Relaxed structures: P63/mmc NbSe2(0001) on Fm-3m La(111)

13 cells of NbSe2(0001) on 12 of La(111), with [2-750] along [1-21]; the film is strained by +3.0% and +3.0% in the plane and −1.9% along its normal. The learned potential PET-MAD placed the film on the substrate, for up to three pairs of terminations. DFT then relaxed up to 6 Å on each side of the interface, with the rest of the substrate held and the rest of the film rigid, and the same atoms of each slab alone.

The strained slab of P63/mmc NbSe2(0001) alone (26 Nb and 52 Se atoms), relaxed in r2SCAN+rVV10:
78
Lattice="0 12.8713 0 -11.1469 -6.4357 0 0 0 22.4" pbc="T T F"
Se -10.269 -5.143 6.434
Se -7.7 -2.669 6.441
Se -11.127 -1.677 6.437
Se -5.125 -0.191 6.436
Se -8.555 0.794 6.44
Se -2.554 2.281 6.441
Se -5.984 3.275 6.44
Se -9.411 4.262 6.437
Se -3.409 5.745 6.437
Se -6.843 6.739 6.443
Se -0.84 8.226 6.441
Se -4.266 9.211 6.437
Se -1.699 11.689 6.443
Nb -9.705 -3.17 8.08
Nb -3.706 -1.685 8.08
Nb -7.119 -0.695 8.08
Nb -10.559 0.299 8.08
Nb -1.115 0.795 8.08
Nb -4.556 1.784 8.08
Nb -7.985 2.77 8.08
Nb -1.978 4.258 8.08
Nb -5.406 5.252 8.08
Nb -8.849 6.238 8.08
Nb -2.841 7.718 8.08
Nb -6.262 8.718 8.08
Nb -0.261 10.202 8.081
Se -10.271 -5.142 9.706
Se -7.703 -2.669 9.699
Se -11.129 -1.676 9.703
Se -5.127 -0.19 9.704
Se -8.557 0.795 9.7
Se -2.556 2.282 9.699
Se -5.987 3.276 9.7
Se -9.413 4.262 9.703
Se -3.411 5.746 9.703
Se -6.845 6.739 9.698
Se -0.842 8.226 9.7
Se -4.268 9.212 9.704
Se -1.701 11.69 9.697
Se -8.28 -4.639 12.65
Se -5.707 -2.164 12.65
Se -9.137 -1.174 12.65
Se -3.135 0.311 12.65
Se -6.565 1.301 12.65
Se -9.995 2.291 12.65
Se -0.563 2.787 12.65
Se -3.993 3.777 12.65
Se -7.422 4.767 12.65
Se -10.852 5.757 12.65
Se -1.42 6.252 12.65
Se -4.85 7.242 12.65
Se -2.278 9.717 12.65
Nb -9.707 -3.157 14.259
Nb -3.705 -1.671 14.259
Nb -7.135 -0.681 14.259
Nb -10.565 0.309 14.259
Nb -1.133 0.804 14.259
Nb -4.563 1.794 14.259
Nb -7.993 2.784 14.259
Nb -1.99 4.269 14.259
Nb -5.42 5.259 14.259
Nb -8.85 6.249 14.259
Nb -2.848 7.735 14.259
Nb -6.278 8.725 14.259
Nb -0.275 10.21 14.259
Se -8.281 -4.644 15.889
Se -5.708 -2.168 15.889
Se -9.138 -1.178 15.889
Se -3.136 0.307 15.889
Se -6.566 1.297 15.889
Se -9.996 2.287 15.889
Se -0.564 2.782 15.889
Se -3.993 3.772 15.889
Se -7.423 4.762 15.889
Se -10.853 5.752 15.889
Se -1.421 6.247 15.889
Se -4.851 7.237 15.889
Se -2.279 9.713 15.889
